Relaxed crystal structures

PuIn3 (Pm-3m), relaxed in r2SCAN:
{"group": "Pm-3m", "cell": {"a": 4.658}, "sites": [["Pu", "1a", 0, 0, 0], ["In", "3c", 0, 0.5, 0.5]]}

AmIn (P4/mmm), relaxed in r2SCAN:
{"group": "P4/mmm", "cell": {"a": 3.979, "c": 3.699}, "sites": [["Am", "1a", 0, 0, 0], ["In", "1d", 0.5, 0.5, 0.5]]}

NpIn3 (Pm-3m), relaxed in r2SCAN:
{"group": "Pm-3m", "cell": {"a": 4.638}, "sites": [["Np", "1a", 0, 0, 0], ["In", "3c", 0, 0.5, 0.5]]}

YIn3 (Pm-3m), no spin, relaxed in r2SCAN:
{"group": "Pm-3m", "cell": {"a": 4.614}, "sites": [["Y", "1a", 0, 0, 0], ["In", "3c", 0, 0.5, 0.5]]}

UIn3 (Pm-3m), no spin, relaxed in r2SCAN:
{"group": "Pm-3m", "cell": {"a": 4.581}, "sites": [["U", "1a", 0, 0, 0], ["In", "3c", 0, 0.5, 0.5]]}

RhIn (Pm-3m), relaxed in r2SCAN:
{"group": "Pm-3m", "cell": {"a": 3.204}, "sites": [["Rh", "1a", 0, 0, 0], ["In", "1b", 0.5, 0.5, 0.5]]}
